RaPbWO6 (P312)

This crystal was built from RaPbTeO6 (P312; itself a constructed crystal) by replacing Te by W.

How was it computed?
The geometry is from r2SCAN (our DFT code, 540 eV cutoff) under symmetry constraints. Single-point runs followed with the hybrid HSE06 (VASP). Values from PBEsol (our DFT code) follow a separate relaxation.

Computing times, on virtual CPUs of a shared AMD EPYC server
Method | k-points | One run
r2SCAN (our DFT code) | 5×5×4 | 34 s on 1 CPU
PBEsol (our DFT code) | 5×5×4 | 32 s on 1 CPU
r2SCAN+rVV10 (our DFT code) | 5×5×4 | 21 s on 1 CPU
mTASK (VASP) | 5×5×4 | not given
HISS (our DFT code) | 3×3×3 | 85 s on 1 CPU
HSE06 (VASP) | 3×3×3 | not given
One run is the wall time to compute the 9-atom cell from scratch, at fixed geometry with those k-points, plus any analysis of its bands, orbitals and charges, which differs between methods.

Spin-orbit coupling is left out of the properties listed below, though the crystal holds Pb, Ra and W.

Where are the atoms?
The crystal is trigonal (P312). Its primitive cell in fractional coordinates:
a, b, c = 5.559, 5.559, 5.757 Å; α, β, γ = 90°, 90°, 120°
O 0.4124 0.0316 0.6968
O 0.9684 0.3807 0.6968
O 0.6193 0.5876 0.6968
O 0.9684 0.5876 0.3032
O 0.6193 0.0316 0.3032
O 0.4124 0.3807 0.3032
W 0.6667 0.3333 0.5
Pb 0.3333 0.6667 0.5
Ra 0 0 0

What does the calculation predict?
Band gap (eV): r2SCAN gives 1.65, HSE06 gives 2.53, PBEsol gives 1.25
Formation energy (eV/atom): r2SCAN gives −2.094, PBEsol gives −1.968
Volume per atom (Å³): r2SCAN gives 17.12, PBEsol gives 16.91
Mean static permittivity: r2SCAN gives 23.4, PBEsol gives 23.9
Bulk modulus (GPa): PBEsol gives 75
Harmonic-mean electron mass (m_e): r2SCAN gives 0.461, PBEsol gives 0.427

In r2SCAN the gap is indirect; the valence edge is mainly O p; the conduction edge is mainly Pb s, O p and W d. The hybrid HISS in our DFT code disagrees on the band gap, giving 3.17 eV.

What is known of its stability?
At 0 K, r2SCAN finds no imaginary vibration at the zone centre.